Relaxed point defects in Sr7MgBe13As14 (P3)

Each is one defect in a periodic cell, named by the atoms that it adds and removes. Nearby atoms may have rearranged, and its site needn't be the most stable one. Unless it was free, the lattice is the bulk crystal's, which may come from another functional.

As in place of one Mg atom (As29Be26MgSr14, charge +2, atomic moments summing to 0.5 μB), relaxed in r2SCAN:
70
Lattice="10.5374 0 0 5.2687 9.1256 0 0 0 14.2391" pbc="T T T"
As 6.748 1.302 2.045
As 3.027 2.621 2.047
As 6.028 5.177 2.043
As 9.787 3.921 2.057
As 12.785 6.513 2.056
As 9.04 7.81 2.055
As 5.269 9.122 2.109
Be 11.357 2.31 2.642
Be 13.4 8.654 2.639
Be 4.514 0.859 2.691
Be 7.543 3.45 2.69
Be 3.788 4.773 2.694
Be 10.546 6.077 2.699
Be 6.883 7.245 2.651
Be 6.708 1.404 4.343
Be 3.096 2.643 4.342
Be 5.96 5.143 4.345
Be 12.757 6.441 4.349
Be 9.118 7.854 4.35
Be 9.683 4.017 4.354
As 10.525 0.02 4.541
As 4.534 0.876 5.03
As 11.333 2.379 5.027
As 7.512 3.503 5.03
As 3.752 4.774 5.031
As 10.541 6.102 5.049
As 6.911 7.22 5.022
As 13.359 8.665 5.027
Sr 2.311 0.447 7.137
Sr 5.264 3.038 7.144
Sr 4.508 6.896 7.149
Sr 8.981 1.786 7.153
Sr 12.054 4.392 7.215
Sr 8.305 5.622 7.219
Sr 11.244 8.253 7.217
As 10.53 0 9.01
As 6.757 1.302 9.204
As 3.01 2.609 9.201
As 9.788 3.901 9.218
As 6.019 5.2 9.205
As 12.795 6.527 9.218
As 9.016 7.819 9.214
Be 4.51 0.865 9.837
Be 11.314 2.187 9.811
Be 7.533 3.45 9.84
Be 3.778 4.77 9.841
Be 6.792 7.345 9.818
Be 13.525 8.686 9.816
Be 10.546 6.074 9.851
Mg 10.538 0.008 11.511
Be 6.716 1.308 11.543
Be 3.026 2.676 11.54
Be 9.776 3.962 11.548
Be 6.049 5.184 11.544
Be 9.065 7.823 11.547
Be 12.757 6.511 11.551
As 4.492 0.886 12.149
As 11.349 2.33 12.18
As 7.537 3.447 12.151
As 3.799 4.808 12.154
As 10.54 6.09 12.159
As 6.885 7.276 12.187
As 13.395 8.663 12.185
Sr 2.296 0.443 14.212
Sr 9.012 1.758 14.215
Sr 5.27 3.035 14.183
Sr 12.067 4.395 14.218
Sr 8.307 5.61 14.218
Sr 4.516 6.928 14.217
Sr 11.236 8.257 14.218

As in place of one Be atom (As29Be25Mg2Sr14, charge +3), relaxed in r2SCAN:
70
Lattice="10.5374 0 0 5.2687 9.1256 0 0 0 14.2391" pbc="T T T"
As 5.232 9.02 1.912
As 6.704 1.308 2.056
As 3.125 2.589 2.075
As 9.693 4.009 2.092
As 6.018 5.21 2.052
As 12.833 6.548 2.071
As 9.051 7.73 2.074
As 11.296 2.155 2.557
Be 4.572 0.694 2.791
Be 7.423 3.406 2.785
Be 3.817 4.923 2.795
Be 10.655 6.13 2.797
Be 6.938 7.226 2.796
Be 13.405 8.696 2.774
Be 6.709 1.319 4.425
Be 6.043 5.191 4.43
Be 12.743 6.511 4.431
Be 9.062 7.828 4.436
Be 3.169 2.715 4.486
Be 9.666 4.087 4.489
Mg 5.233 9.033 4.473
As 11.345 2.374 4.973
As 4.506 0.9 5.057
As 7.504 3.465 5.055
As 3.802 4.826 5.062
As 10.533 6.118 5.079
As 6.91 7.258 5.095
As 13.354 8.663 5.077
Sr 2.316 0.419 7.148
Sr 8.958 1.756 7.141
Sr 5.264 3.046 7.166
Sr 12.069 4.413 7.192
Sr 8.294 5.613 7.206
Sr 4.505 6.924 7.163
Sr 11.242 8.255 7.2
As 10.527 0.018 9.004
As 6.752 1.305 9.19
As 2.999 2.609 9.182
As 9.793 3.895 9.192
As 6.016 5.205 9.186
As 12.786 6.526 9.202
As 9.019 7.811 9.204
Be 4.509 0.86 9.812
Be 11.309 2.186 9.785
Be 7.531 3.455 9.797
Be 3.773 4.772 9.799
Be 10.543 6.068 9.824
Be 6.789 7.356 9.779
Be 13.522 8.69 9.787
Mg 10.528 0.013 11.489
Be 6.715 1.292 11.505
Be 3.015 2.651 11.516
Be 9.786 3.957 11.519
Be 6.042 5.173 11.493
Be 12.742 6.499 11.516
Be 9.068 7.813 11.515
As 4.503 0.876 12.128
As 7.535 3.444 12.109
As 3.785 4.781 12.113
As 10.536 6.082 12.146
As 6.874 7.27 12.134
As 11.348 2.328 12.192
As 13.385 8.646 12.153
Sr 2.319 0.389 14.12
Sr 8.966 1.745 14.126
Sr 5.3 3.05 14.1
Sr 8.274 5.621 14.131
Sr 4.501 6.891 14.09
Sr 12.079 4.433 14.175
Sr 11.252 8.245 14.212

As in place of one Be atom (As29Be25Mg2Sr14, charge +1), loosely relaxed in r2SCAN:
70
Lattice="10.5374 0 0 5.2687 9.1256 0 0 0 14.2391" pbc="T T T"
Sr 12.047 4.392 0
Sr 11.253 8.248 0.014
As 5.22 8.859 1.87
As 6.779 1.282 2.069
As 3.223 2.662 2.075
As 9.62 4.106 2.101
As 5.999 5.157 2.055
As 12.766 6.508 2.083
As 9.019 7.85 2.08
As 11.3 2.174 2.592
Be 4.57 0.831 2.736
Be 7.426 3.45 2.733
Be 3.782 4.839 2.747
Be 10.54 6.179 2.748
Be 6.829 7.27 2.711
Be 13.473 8.622 2.715
Be 6.725 1.305 4.412
Be 6.049 5.176 4.402
Be 12.745 6.51 4.42
Be 9.062 7.827 4.418
Mg 5.263 9.078 4.411
Be 3.135 2.697 4.464
Be 9.701 4.058 4.452
As 4.518 0.886 5.048
As 7.516 3.453 5.044
As 11.37 2.359 5.109
As 3.808 4.82 5.053
As 10.542 6.114 5.069
As 6.903 7.249 5.065
As 13.378 8.658 5.065
Sr 2.291 0.428 7.104
Sr 9.001 1.755 7.104
Sr 5.275 3.044 7.131
Sr 4.516 6.949 7.123
Sr 12.069 4.424 7.174
Sr 8.3 5.607 7.166
Sr 11.271 8.256 7.165
As 10.535 0.014 9.016
As 6.765 1.309 9.191
As 3.008 2.604 9.18
As 9.799 3.903 9.199
As 6.024 5.204 9.188
As 12.799 6.534 9.21
As 9.029 7.814 9.198
Be 4.519 0.863 9.816
Be 11.317 2.188 9.792
Be 7.547 3.458 9.815
Be 3.782 4.767 9.809
Be 10.552 6.072 9.836
Be 6.796 7.36 9.79
Be 13.532 8.692 9.801
Mg 10.519 0.012 11.509
Be 6.709 1.293 11.517
Be 3.012 2.644 11.516
Be 9.78 3.957 11.53
Be 6.04 5.162 11.509
Be 12.736 6.496 11.529
Be 9.061 7.808 11.521
As 4.49 0.868 12.14
As 7.547 3.44 12.136
As 3.777 4.761 12.126
As 6.87 7.267 12.147
As 11.343 2.326 12.19
As 10.529 6.081 12.165
As 13.374 8.649 12.173
Sr 4.471 6.838 14.13
Sr 2.275 0.43 14.181
Sr 9.021 1.74 14.218
Sr 5.314 3.036 14.151
Sr 8.255 5.639 14.201

As in place of one Be atom (As29Be25Mg2Sr14, charge +2, atomic moments summing to 0.5 μB), loosely relaxed in r2SCAN:
70
Lattice="10.5374 0 0 5.2687 9.1256 0 0 0 14.2391" pbc="T T T"
As 5.22 8.929 1.894
As 6.745 1.293 2.064
As 3.183 2.63 2.074
As 9.653 4.05 2.093
As 6.007 5.181 2.055
As 12.797 6.521 2.079
As 9.03 7.792 2.078
As 11.302 2.158 2.569
Be 6.871 7.26 2.749
Be 13.442 8.654 2.745
Be 4.569 0.766 2.762
Be 7.427 3.428 2.758
Be 3.795 4.865 2.768
Be 10.593 6.149 2.772
Be 6.718 1.316 4.418
Be 6.047 5.187 4.416
Be 12.747 6.512 4.426
Be 9.064 7.831 4.426
Mg 5.247 9.059 4.448
Be 3.155 2.71 4.475
Be 9.685 4.076 4.468
As 11.362 2.372 5.035
As 7.513 3.463 5.049
As 4.513 0.894 5.052
As 3.806 4.826 5.058
As 10.539 6.117 5.073
As 6.908 7.258 5.078
As 13.368 8.664 5.072
Sr 2.313 0.424 7.125
Sr 8.975 1.768 7.122
Sr 5.271 3.05 7.148
Sr 4.509 6.92 7.144
Sr 12.069 4.422 7.181
Sr 8.307 5.615 7.187
Sr 11.249 8.258 7.183
As 10.534 0.02 9.012
As 6.761 1.309 9.191
As 3.005 2.608 9.18
As 9.798 3.901 9.196
As 6.022 5.205 9.189
As 12.794 6.531 9.207
As 9.025 7.816 9.202
Be 4.516 0.864 9.814
Be 11.315 2.19 9.79
Be 7.542 3.459 9.807
Be 3.779 4.771 9.804
Be 10.549 6.072 9.831
Be 6.795 7.36 9.786
Be 13.529 8.693 9.793
Mg 10.522 0.011 11.5
Be 6.71 1.29 11.512
Be 3.012 2.643 11.516
Be 9.781 3.955 11.524
Be 6.039 5.165 11.502
Be 12.736 6.494 11.522
Be 9.062 7.808 11.518
As 4.495 0.869 12.134
As 7.541 3.441 12.124
As 3.779 4.766 12.12
As 6.87 7.268 12.143
As 11.344 2.326 12.193
As 10.531 6.079 12.155
As 13.379 8.645 12.163
Sr 5.312 3.033 14.126
Sr 4.482 6.851 14.109
Sr 2.307 0.404 14.152
Sr 8.976 1.749 14.173
Sr 12.06 4.412 14.205
Sr 8.269 5.639 14.167
Sr 11.243 8.245 14.236

Sr in place of one As atom (As27Be26Mg2Sr15, charge +1, atomic moments summing to 0.7 μB), relaxed in r2SCAN:
70
Lattice="10.5374 0 0 5.2687 9.1256 0 0 0 14.2391" pbc="T T T"
Sr 2.311 0.462 0.004
Be 10.617 6.087 1.878
As 9.83 3.88 2.049
As 5.297 9.096 1.976
As 6.777 1.297 2.077
As 3.045 2.638 2.089
As 6.072 5.2 2.08
As 12.826 6.525 2.146
As 9.059 7.827 2.114
Be 4.539 0.93 2.722
Be 11.389 2.102 2.707
Be 7.503 3.421 2.667
Be 3.822 4.773 2.71
Be 6.791 7.348 2.678
Be 13.548 8.705 2.708
Be 9.548 2.989 4.061
Be 8.52 8.504 4.172
Be 13.331 6.645 4.282
Be 6.684 1.293 4.374
Be 3.042 2.763 4.381
Be 6.11 5.171 4.364
Sr 9.632 5.807 4.41
Mg 5.328 9.107 4.473
As 7.526 3.41 5.045
As 4.478 0.977 5.065
As 11.377 2.34 5.104
As 3.849 4.846 5.054
As 6.922 7.218 5.141
As 13.387 8.68 5.103
Sr 2.308 0.46 7.169
Sr 9.024 1.767 7.161
Sr 5.264 3.047 7.169
Sr 4.499 6.95 7.176
Sr 11.229 8.263 7.222
Sr 12.081 4.385 7.258
Sr 8.203 5.611 7.468
As 10.535 0.007 9.061
As 6.757 1.299 9.214
As 3.014 2.618 9.23
As 12.795 6.537 9.239
As 9.794 3.882 9.253
As 5.968 5.199 9.274
As 9.013 7.844 9.265
Be 11.315 2.175 9.839
Be 13.536 8.691 9.839
Be 4.516 0.879 9.869
Be 7.521 3.427 9.882
Be 3.747 4.779 9.879
Be 10.552 6.077 9.859
Be 6.773 7.368 9.867
Mg 0.029 0.012 11.55
Be 6.74 1.312 11.557
Be 3.059 2.683 11.568
Be 9.807 3.963 11.585
Be 6.082 5.185 11.601
Be 12.789 6.519 11.569
Be 9.092 7.833 11.589
As 10.571 6.093 12.142
As 4.521 0.906 12.183
As 11.38 2.332 12.195
As 7.563 3.445 12.181
As 3.832 4.811 12.189
As 6.914 7.283 12.211
As 13.421 8.664 12.191
Sr 9.039 1.731 14.227
Sr 5.297 3.045 14.235
Sr 12.105 4.389 14.205
Sr 8.353 5.617 14.221
Sr 4.549 6.94 14.228
Sr 11.271 8.261 14.207

Sr in place of one As atom (As27Be26Mg2Sr15, charge +3, atomic moments summing to 0.7 μB), relaxed in r2SCAN:
70
Lattice="10.5374 0 0 5.2687 9.1256 0 0 0 14.2391" pbc="T T T"
Be 10.513 6.147 1.86
As 10.53 0.035 1.979
As 12.819 6.568 2.044
As 6.738 1.332 2.051
As 3.015 2.616 2.059
As 9.781 3.94 2.11
As 6.011 5.219 2.058
As 9.028 7.827 2.15
Be 4.534 0.897 2.713
Be 11.358 2.179 2.67
Be 7.43 3.476 2.696
Be 3.813 4.72 2.657
Be 6.774 7.341 2.714
Be 13.522 8.801 2.667
Be 9.431 3.096 4.141
Be 13.812 6.77 4.051
Be 6.63 1.258 4.341
Be 3.026 2.708 4.331
Be 6.11 5.155 4.345
Be 8.697 8.224 4.299
Mg 0.016 0.007 4.484
Sr 11.222 5.515 4.45
As 3.823 4.83 5.048
As 4.452 0.937 5.066
As 11.323 2.398 5.141
As 7.451 3.356 5.05
As 6.896 7.22 5.121
As 13.343 8.625 5.102
Sr 2.293 0.411 7.211
Sr 8.991 1.751 7.213
Sr 5.258 3.029 7.221
Sr 4.491 6.92 7.213
Sr 8.286 5.588 7.294
Sr 11.226 8.266 7.315
Sr 12.119 4.277 7.508
As 5.262 9.113 9.061
As 6.758 1.285 9.24
As 6.024 5.187 9.233
As 3.048 2.55 9.292
As 9.775 3.865 9.269
As 12.803 6.522 9.267
As 9.01 7.79 9.258
Be 6.786 7.341 9.85
Be 13.539 8.679 9.849
Be 4.529 0.813 9.891
Be 11.309 2.145 9.865
Be 7.527 3.431 9.877
Be 3.809 4.759 9.898
Be 10.536 6.054 9.882
Mg 10.529 0.019 11.545
Be 6.698 1.319 11.57
Be 3.016 2.693 11.605
Be 9.758 3.978 11.589
Be 6.04 5.195 11.567
Be 12.739 6.53 11.591
Be 9.05 7.833 11.579
As 4.475 0.909 12.186
As 11.333 2.344 12.2
As 7.513 3.455 12.172
As 3.793 4.827 12.183
As 10.526 6.102 12.166
As 6.875 7.291 12.193
As 13.388 8.679 12.192
Sr 2.266 0.448 14.204
Sr 9.004 1.765 14.196
Sr 5.26 3.056 14.195
Sr 12.064 4.407 14.177
Sr 8.291 5.621 14.174
Sr 4.53 6.969 14.181
Sr 11.224 8.287 14.171

Sr in place of one As atom (As27Be26Mg2Sr15, charge +5), loosely relaxed in r2SCAN:
70
Lattice="10.5374 0 0 5.2687 9.1256 0 0 0 14.2391" pbc="T T T"
As 6.813 1.339 2.049
As 3.075 2.592 2.043
As 9.842 3.918 2.022
As 6.008 5.216 2.037
Be 10.659 6.093 1.997
As 5.299 9.12 1.991
As 12.799 6.515 2.128
As 9.111 7.761 2.132
Be 7.446 3.497 2.639
Be 4.626 0.949 2.713
Be 11.446 2.141 2.661
Be 3.805 4.715 2.692
Be 6.783 7.306 2.666
Be 13.551 8.752 2.701
Be 9.46 2.834 3.969
Be 8.58 8.492 4.167
Be 6.668 1.265 4.337
Be 3.011 2.769 4.317
Be 6.088 5.165 4.306
Be 13.39 6.646 4.259
Sr 9.665 5.629 4.512
Mg 5.306 9.109 4.498
As 7.526 3.395 5.025
As 4.47 0.99 5.054
As 11.32 2.438 5.083
As 3.846 4.831 5.05
As 7.014 7.239 5.136
As 13.359 8.664 5.11
Sr 2.304 0.445 7.224
Sr 9.019 1.801 7.209
Sr 5.273 3.056 7.216
Sr 4.463 6.944 7.223
Sr 12.156 4.321 7.385
Sr 11.274 8.361 7.35
Sr 8.101 5.604 7.556
As 10.527 0.012 9.053
As 6.767 1.333 9.236
As 3.031 2.599 9.256
As 9.803 3.921 9.256
As 5.933 5.2 9.299
As 12.765 6.546 9.257
As 9.018 7.829 9.274
Be 11.316 2.173 9.838
Be 13.545 8.708 9.834
Be 4.53 0.878 9.882
Be 7.518 3.45 9.89
Be 3.725 4.779 9.899
Be 10.547 6.09 9.893
Be 6.751 7.383 9.863
Mg 0.025 0.017 11.528
Be 6.734 1.306 11.566
Be 3.059 2.684 11.577
Be 9.812 3.976 11.606
Be 6.082 5.187 11.606
Be 12.771 6.522 11.595
Be 9.102 7.823 11.611
As 4.516 0.901 12.169
As 11.38 2.334 12.167
As 7.561 3.442 12.16
As 3.833 4.817 12.173
As 10.57 6.091 12.228
As 6.907 7.29 12.183
As 13.43 8.671 12.165
Sr 12.16 4.33 14.149
Sr 2.287 0.444 14.188
Sr 9.047 1.738 14.163
Sr 5.303 3.043 14.179
Sr 8.271 5.595 14.16
Sr 4.533 6.958 14.179
Sr 11.306 8.345 14.166

Sr in place of one As atom (As27Be26Mg2Sr15, charge -1), relaxed in r2SCAN:
70
Lattice="10.5374 0 0 5.2687 9.1256 0 0 0 14.2391" pbc="T T T"
Sr 2.28 0.473 0.009
Sr 9.005 1.724 0.005
Sr 5.276 3.044 0.009
Sr 4.485 6.918 0.049
Be 10.537 6.084 1.749
As 9.777 3.872 2.038
As 5.266 9.078 1.979
As 6.75 1.286 2.1
As 3.012 2.65 2.099
As 6.036 5.198 2.085
As 9.014 7.833 2.085
As 12.692 6.501 2.307
Be 4.503 0.929 2.698
Be 11.348 2.094 2.685
Be 7.485 3.424 2.673
Be 6.784 7.333 2.653
Be 3.745 4.811 2.75
Be 13.495 8.652 2.774
Be 9.589 3.018 4.077
Be 8.547 8.522 4.161
Be 6.758 1.286 4.414
Be 3.105 2.808 4.413
Be 6.161 5.176 4.376
Sr 9.848 5.878 4.362
Mg 5.383 9.114 4.473
Be 12.998 6.552 4.62
As 4.514 0.976 5.05
As 11.427 2.358 5.072
As 7.581 3.444 5.054
As 3.94 4.858 5.071
As 6.986 7.217 5.134
As 13.473 8.705 5.119
Sr 2.331 0.474 7.142
Sr 9.047 1.771 7.132
Sr 5.298 3.042 7.145
Sr 4.522 6.95 7.149
Sr 12.128 4.406 7.197
Sr 11.275 8.241 7.168
Sr 8.233 5.599 7.433
As 0.028 0.008 9.069
As 6.791 1.286 9.215
As 3.048 2.628 9.231
As 9.849 3.874 9.218
As 12.834 6.533 9.234
As 9.047 7.856 9.233
As 6.011 5.203 9.276
Be 4.54 0.877 9.849
Be 11.347 2.173 9.831
Be 10.59 6.066 9.827
Be 13.553 8.67 9.832
Be 7.565 3.418 9.858
Be 3.781 4.791 9.87
Be 6.803 7.385 9.857
Mg 10.542 0.012 11.559
Be 6.717 1.3 11.553
Be 3.032 2.686 11.573
Be 9.784 3.964 11.563
Be 6.053 5.186 11.602
Be 12.768 6.515 11.556
Be 9.067 7.831 11.567
As 10.543 6.092 12.081
As 4.49 0.902 12.175
As 11.345 2.338 12.194
As 7.536 3.433 12.167
As 3.807 4.814 12.195
As 6.882 7.285 12.206
As 13.401 8.651 12.197
Sr 12.056 4.416 14.227
Sr 8.343 5.611 14.199
Sr 11.235 8.228 14.226

Sr in place of one As atom (As27Be26Mg2Sr15, charge -3), loosely relaxed in r2SCAN:
70
Lattice="10.5374 0 0 5.2687 9.1256 0 0 0 14.2391" pbc="T T T"
Sr 11.244 8.219 0.024
As 5.267 9.078 1.931
As 3.015 2.618 2.039
As 6.043 5.092 2.04
As 6.86 1.324 2.057
As 9.884 3.796 2.059
As 12.92 6.508 2.062
Be 10.744 5.858 2.519
Be 11.364 2.089 2.676
Be 7.666 3.439 2.679
Be 3.803 4.737 2.671
Sr 8.745 8.117 2.727
Be 13.529 8.657 2.692
Be 6.036 7.116 2.846
Be 4.816 1.575 2.902
Be 6.734 1.385 4.406
Be 2.99 2.689 4.404
Be 9.769 4.005 4.359
Be 5.972 5.141 4.381
Be 12.716 6.556 4.369
Mg 10.484 0.05 4.451
As 10.466 6.151 4.848
As 4.452 0.89 4.996
As 11.325 2.354 5.024
As 7.515 3.491 4.993
As 3.741 4.798 4.978
As 6.802 7.259 5.026
As 13.332 8.691 5.036
Be 9.003 7.793 5.391
Sr 2.277 0.436 7.132
Sr 8.998 1.776 7.079
Sr 5.265 3.058 7.062
Sr 12.042 4.407 7.062
Sr 4.464 6.935 7.07
Sr 8.301 5.653 7.16
Sr 11.204 8.261 7.183
As 15.777 9.119 9.019
As 6.759 1.325 9.175
As 3.018 2.632 9.164
As 9.799 3.901 9.162
As 5.999 5.216 9.16
As 12.792 6.513 9.181
As 9.023 7.811 9.311
Be 11.304 2.183 9.744
Be 4.503 0.875 9.8
Be 7.527 3.466 9.793
Be 3.771 4.777 9.789
Be 10.55 6.056 9.816
Be 6.771 7.341 9.788
Be 13.512 8.68 9.772
Be 6.714 1.309 11.526
Be 3.045 2.675 11.496
Be 9.783 3.971 11.503
Be 6.056 5.185 11.508
Be 12.755 6.495 11.524
Mg 5.26 9.109 11.504
Be 9.076 7.803 11.588
As 4.497 0.898 12.13
As 11.345 2.34 12.107
As 7.54 3.449 12.107
As 3.808 4.792 12.118
As 10.56 6.053 12.137
As 13.377 8.648 12.143
As 6.889 7.25 12.153
Sr 2.247 0.515 14.054
Sr 9.012 1.713 14.192
Sr 5.3 2.99 14.201
Sr 12.077 4.397 14.225
Sr 8.375 5.608 14.225
Sr 4.573 6.907 14.195

Sr in place of one As atom (As27Be26Mg2Sr15, charge +2, atomic moments summing to 0.2 μB), relaxed in r2SCAN:
70
Lattice="10.5374 0 0 5.2687 9.1256 0 0 0 14.2391" pbc="T T T"
Be 10.618 6.087 1.869
As 9.823 3.858 2.041
As 5.289 9.102 1.975
As 6.776 1.301 2.068
As 3.047 2.632 2.075
As 6.055 5.201 2.068
As 9.045 7.836 2.096
As 12.817 6.523 2.152
Be 4.555 0.943 2.712
Be 11.401 2.108 2.691
Be 7.485 3.431 2.664
Be 3.819 4.762 2.709
Be 6.781 7.34 2.671
Be 13.544 8.714 2.709
Be 9.539 2.984 4.062
Be 8.55 8.506 4.164
Be 6.105 5.171 4.346
Be 13.326 6.634 4.293
Be 6.688 1.286 4.364
Be 3.042 2.769 4.363
Sr 9.714 5.809 4.443
Mg 5.314 9.103 4.474
As 7.541 3.417 5.043
As 4.486 0.989 5.062
As 11.375 2.357 5.097
As 3.86 4.84 5.059
As 6.954 7.23 5.136
As 13.379 8.676 5.113
Sr 2.314 0.458 7.192
Sr 9.027 1.781 7.181
Sr 5.273 3.054 7.191
Sr 4.493 6.938 7.194
Sr 11.228 8.248 7.249
Sr 12.077 4.395 7.286
Sr 8.209 5.611 7.491
As 10.536 0.005 9.059
As 6.761 1.298 9.22
As 3.019 2.619 9.235
As 12.793 6.539 9.247
As 9.799 3.885 9.257
As 5.965 5.196 9.28
As 9.015 7.842 9.267
Be 11.319 2.177 9.844
Be 13.54 8.689 9.841
Be 4.521 0.879 9.873
Be 7.525 3.426 9.887
Be 3.748 4.781 9.886
Be 10.553 6.082 9.875
Be 6.775 7.369 9.87
Mg 0.025 0.01 11.548
Be 6.735 1.308 11.558
Be 3.053 2.681 11.57
Be 9.802 3.965 11.585
Be 6.072 5.182 11.602
Be 12.779 6.516 11.572
Be 9.09 7.827 11.591
As 4.516 0.901 12.18
As 11.373 2.333 12.193
As 7.557 3.445 12.178
As 3.825 4.809 12.189
As 10.566 6.091 12.163
As 6.909 7.28 12.208
As 13.418 8.661 12.19
Sr 2.304 0.46 14.218
Sr 9.034 1.736 14.201
Sr 5.291 3.047 14.215
Sr 12.11 4.396 14.188
Sr 8.343 5.609 14.203
Sr 4.534 6.929 14.213
Sr 11.264 8.262 14.192

Sr in place of one As atom (As27Be26Mg2Sr15, charge +4, atomic moments summing to 0.3 μB), relaxed in r2SCAN:
70
Lattice="10.5374 0 0 5.2687 9.1256 0 0 0 14.2391" pbc="T T T"
As 9.834 3.899 1.997
As 6.019 5.22 2.045
Be 10.646 6.089 1.99
As 5.3 9.122 1.98
As 6.816 1.329 2.061
As 3.071 2.598 2.051
As 12.798 6.518 2.134
As 9.104 7.775 2.124
Be 7.461 3.491 2.645
Be 4.617 0.945 2.713
Be 11.44 2.142 2.665
Be 3.809 4.732 2.709
Be 6.791 7.315 2.673
Be 13.558 8.738 2.718
Be 9.455 2.828 3.969
Be 8.581 8.477 4.174
Be 3.012 2.775 4.329
Be 6.079 5.167 4.317
Be 13.292 6.644 4.304
Be 6.668 1.277 4.355
Sr 9.698 5.632 4.535
Mg 5.315 9.1 4.491
As 4.46 0.994 5.043
As 7.527 3.403 5.025
As 3.839 4.844 5.049
As 11.322 2.408 5.074
As 7.007 7.228 5.132
As 13.369 8.685 5.111
Sr 2.319 0.459 7.228
Sr 9.018 1.794 7.214
Sr 5.265 3.055 7.211
Sr 4.481 6.939 7.224
Sr 12.111 4.373 7.337
Sr 11.244 8.282 7.287
Sr 8.181 5.628 7.542
As 10.532 0.014 9.05
As 6.763 1.314 9.218
As 3.025 2.615 9.239
As 9.804 3.911 9.281
As 5.956 5.206 9.281
As 12.783 6.545 9.272
As 9.028 7.845 9.292
Be 11.323 2.178 9.839
Be 13.544 8.706 9.832
Be 4.529 0.888 9.875
Be 7.52 3.44 9.882
Be 3.745 4.781 9.89
Be 10.553 6.093 9.899
Be 6.768 7.382 9.866
Mg 0.022 0.016 11.529
Be 6.728 1.311 11.548
Be 3.055 2.682 11.565
Be 9.809 3.972 11.61
Be 6.075 5.187 11.594
Be 12.775 6.516 11.594
Be 9.095 7.828 11.611
As 4.514 0.904 12.174
As 11.38 2.328 12.179
As 7.556 3.445 12.162
As 3.833 4.809 12.177
As 10.57 6.095 12.239
As 6.902 7.287 12.197
As 13.418 8.67 12.172
Sr 2.311 0.441 14.186
Sr 9.052 1.741 14.151
Sr 5.3 3.043 14.183
Sr 12.166 4.339 14.157
Sr 8.263 5.588 14.158
Sr 4.524 6.956 14.178
Sr 11.293 8.348 14.167

Sr in place of one As atom (As27Be26Mg2Sr15, charge -2, atomic moments summing to 0.3 μB), loosely relaxed in r2SCAN:
70
Lattice="10.5374 0 0 5.2687 9.1256 0 0 0 14.2391" pbc="T T T"
Sr 8.343 5.643 0.032
Sr 11.212 8.222 0.038
As 5.274 9.059 1.922
As 3.019 2.62 2.03
As 9.885 3.781 2.04
As 6.019 5.068 2.04
As 6.867 1.332 2.057
As 12.913 6.519 2.052
Be 10.738 5.845 2.522
Be 11.365 2.074 2.674
Be 7.671 3.423 2.69
Be 3.789 4.762 2.667
Sr 8.751 8.105 2.739
Be 13.528 8.659 2.694
Be 6.079 7.092 2.841
Be 4.814 1.546 2.877
Be 9.774 4.004 4.345
Mg 10.488 0.039 4.44
Be 6.738 1.371 4.41
Be 2.992 2.704 4.391
Be 5.974 5.153 4.381
Be 12.706 6.544 4.36
As 10.466 6.152 4.849
As 4.465 0.897 5
As 11.325 2.356 5.017
As 7.526 3.488 4.997
As 3.749 4.802 4.984
As 6.824 7.258 5.009
As 13.332 8.681 5.04
Be 9.014 7.797 5.407
Sr 2.308 0.432 7.135
Sr 8.986 1.786 7.076
Sr 5.276 3.063 7.07
Sr 12.032 4.413 7.066
Sr 4.483 6.922 7.071
Sr 8.299 5.654 7.16
Sr 11.191 8.257 7.193
As 15.782 9.113 9.001
As 6.764 1.322 9.176
As 3.019 2.632 9.158
As 9.798 3.906 9.162
As 6.007 5.216 9.166
As 12.786 6.51 9.182
As 9.021 7.816 9.303
Be 11.307 2.189 9.741
Be 4.511 0.875 9.804
Be 7.536 3.466 9.802
Be 3.773 4.775 9.795
Be 10.542 6.063 9.823
Be 6.781 7.341 9.795
Be 13.509 8.675 9.777
Be 6.724 1.311 11.519
Be 3.041 2.678 11.488
Be 9.777 3.981 11.505
Be 6.05 5.184 11.508
Be 12.748 6.498 11.52
Mg 15.783 9.11 11.487
Be 9.071 7.813 11.567
As 4.507 0.902 12.132
As 11.339 2.344 12.105
As 7.543 3.46 12.124
As 3.801 4.791 12.121
As 10.547 6.072 12.147
As 6.877 7.259 12.163
As 13.37 8.644 12.16
Sr 2.244 0.495 14.055
Sr 9.034 1.73 14.192
Sr 5.298 3.013 14.191
Sr 12.072 4.416 14.227
Sr 4.547 6.885 14.191

Mg in place of one As atom (As27Be26Mg3Sr14, charge +1), loosely relaxed in r2SCAN:
70
Lattice="10.5374 0 0 5.2687 9.1256 0 0 0 14.2391" pbc="T T T"
Sr 11.196 8.257 0.026
As 10.354 0.027 1.875
As 5.9 5.146 1.997
As 6.749 1.354 2.069
As 2.965 2.587 2.062
As 9.747 3.952 2.092
As 12.783 6.543 2.106
Be 6.296 7.307 2.458
Mg 8.711 7.819 2.506
Be 11.264 2.169 2.703
Be 7.522 3.503 2.717
Be 3.723 4.796 2.704
Be 13.448 8.714 2.719
Be 4.669 1.327 2.872
Be 10.742 5.91 2.924
Be 6.124 5.142 4.324
Mg 0.059 0.012 4.378
Be 6.812 1.302 4.416
Be 3.04 2.696 4.4
Be 9.819 3.962 4.43
Be 12.85 6.502 4.437
As 7.096 7.281 4.727
Be 9.321 7.767 4.857
As 11.396 2.35 5.047
As 7.585 3.452 5.022
As 3.87 4.788 5.016
As 4.589 0.864 5.054
As 13.455 8.651 5.076
As 10.684 6.037 5.172
Sr 2.329 0.419 7.101
Sr 9.029 1.776 7.104
Sr 5.303 3.047 7.129
Sr 8.316 5.641 7.149
Sr 4.542 6.926 7.101
Sr 12.122 4.338 7.197
Sr 11.3 8.248 7.213
As 0.013 0.002 9.009
As 6.784 1.308 9.202
As 3.05 2.592 9.2
As 9.808 3.906 9.191
As 6.042 5.212 9.164
As 12.818 6.508 9.213
As 9.042 7.811 9.203
Be 4.539 0.85 9.824
Be 11.333 2.186 9.786
Be 7.555 3.463 9.809
Be 3.806 4.769 9.818
Be 10.561 6.069 9.833
Be 6.802 7.36 9.794
Be 13.524 8.674 9.796
Mg 10.478 0.018 11.497
Be 6.659 1.306 11.526
Be 2.979 2.671 11.527
Be 9.718 3.981 11.52
Be 5.994 5.194 11.507
Be 12.702 6.512 11.536
Be 9.017 7.819 11.531
As 7.466 3.462 12.123
As 3.746 4.798 12.132
As 6.829 7.278 12.135
As 4.44 0.876 12.156
As 11.294 2.359 12.153
As 10.49 6.092 12.171
As 13.335 8.669 12.175
Sr 2.161 0.439 14.129
Sr 8.941 1.802 14.166
Sr 5.203 3.014 14.167
Sr 12.008 4.397 14.234
Sr 8.229 5.633 14.187
Sr 4.441 6.925 14.152
